Relaxed structures from a DFT study of the aqueous cleavage of the Ga-As bond of GaCl2(H2O)-AsH2 (a cluster model of GaAs) by HBr; 3 further explicit waters, its parts already together

They can include metastable forms and fragments. Learned potentials proposed many of the starting structures.

The reactants' complex (1 As, 1 Br, 2 Cl, 1 Ga, 11 H and 4 O atoms, singlet), relaxed in B3LYP-D4 in a continuum of water:
20
pbc="F F F"
O -0.34 -1.905 0.279
Ga -2.037 -0.972 0.79
Cl -1.773 -0.978 3.016
Cl -3.513 -2.576 0.267
As -2.169 1.198 -0.284
Br 0.56 -1.431 -2.791
O 2.138 0.486 -0.83
O 0.904 2.676 -0.624
O 1.815 -0.782 1.437
H -0.117 -1.821 -0.691
H 0.458 -1.555 0.765
H -3.465 1.577 0.423
H -2.877 0.662 -1.52
H 1.649 -0.098 -1.495
H 1.632 1.4 -0.768
H 2.068 0.027 0.07
H -0.047 2.442 -0.549
H 0.972 3.225 -1.423
H 1.595 -0.223 2.202
H 2.547 -1.352 1.725

The products' complex (1 As, 1 Br, 2 Cl, 1 Ga, 11 H and 4 O atoms, singlet), relaxed in B3LYP-D4 in a continuum of water:
20
pbc="F F F"
O 1.416 1.108 0.458
Ga 0.183 1.45 1.898
Cl 1.462 1.966 3.616
Cl -1.029 3.153 1.213
As -3.152 0.247 -1.114
Br -1.084 -0.492 2.285
O 2.937 -0.933 0.824
O 1.355 -2.257 -0.947
O 0.223 0.213 -1.692
H 0.962 0.849 -0.407
H 2.072 0.343 0.653
H -3.775 -1.03 -0.568
H -3.797 1.139 -0.065
H 0.668 -2.81 -0.544
H 2.409 -1.544 0.245
H 2.841 -1.282 1.724
H -4.252 0.474 -2.143
H 0.881 -1.458 -1.27
H -0.755 0.271 -1.606
H 0.435 0.592 -2.56

An intermediate (1 As, 1 Br, 2 Cl, 1 Ga, 11 H and 4 O atoms, singlet), relaxed in B3LYP-D4 in a continuum of water:
20
pbc="F F F"
O -1.096 -1.338 -0.509
Ga 0.43 -2.161 0.315
Cl -0.369 -3.36 1.982
Cl 1.332 -3.417 -1.255
As 1.908 -0.357 1.072
Br -0.72 2.853 1.623
O -0.413 0.157 -2.473
O 0.781 2.25 -1.255
O -2.466 0.141 1.112
H -0.858 -0.744 -1.313
H -1.644 -0.764 0.132
H 2.81 -0.755 2.196
H 2.828 0.134 0
H 1.15 0.849 1.544
H -1.16 0.493 -2.994
H 0.007 0.958 -2.057
H 1.673 1.961 -1.007
H 0.337 2.442 -0.395
H -1.948 0.96 1.314
H -2.581 -0.303 1.968

An intermediate (1 As, 1 Br, 2 Cl, 1 Ga, 11 H and 4 O atoms, singlet), relaxed in B3LYP-D4 in a continuum of water:
20
pbc="F F F"
O -0.907 -0.423 2.578
Ga 2.173 -0.642 -1.91
Cl 1.887 -2.708 -1.117
Cl 0.684 -0.283 -3.527
As 1.792 0.997 -0.102
Br 4.364 -0.438 -2.776
O -1.648 1.798 1.122
O -1.067 -1.978 0.307
O -1.716 0.256 -1.148
H -1.22 0.413 2.153
H 1.038 0.455 1.067
H 3.063 1.538 0.473
H 1.027 2.202 -0.543
H -0.171 -2.243 0.036
H -1.58 -0.641 3.241
H -1.681 1.337 0.246
H -0.955 -1.506 1.167
H -2.554 2.102 1.28
H -1.052 0.357 -1.85
H -1.478 -0.593 -0.699

A reactant or product on its own (1 Br, 2 Cl, 1 Ga, 2 H and 1 O atoms, singlet), relaxed in B3LYP-D4 in a continuum of water:
7
pbc="F F F"
O 1.171 -0.416 -0.145
Ga -0.635 0.41 0.043
Cl -0.981 1.254 -1.948
Cl -0.282 1.913 1.595
Br -2.127 -1.284 0.646
H 1.285 -1.08 -0.852
H 1.569 -0.798 0.66
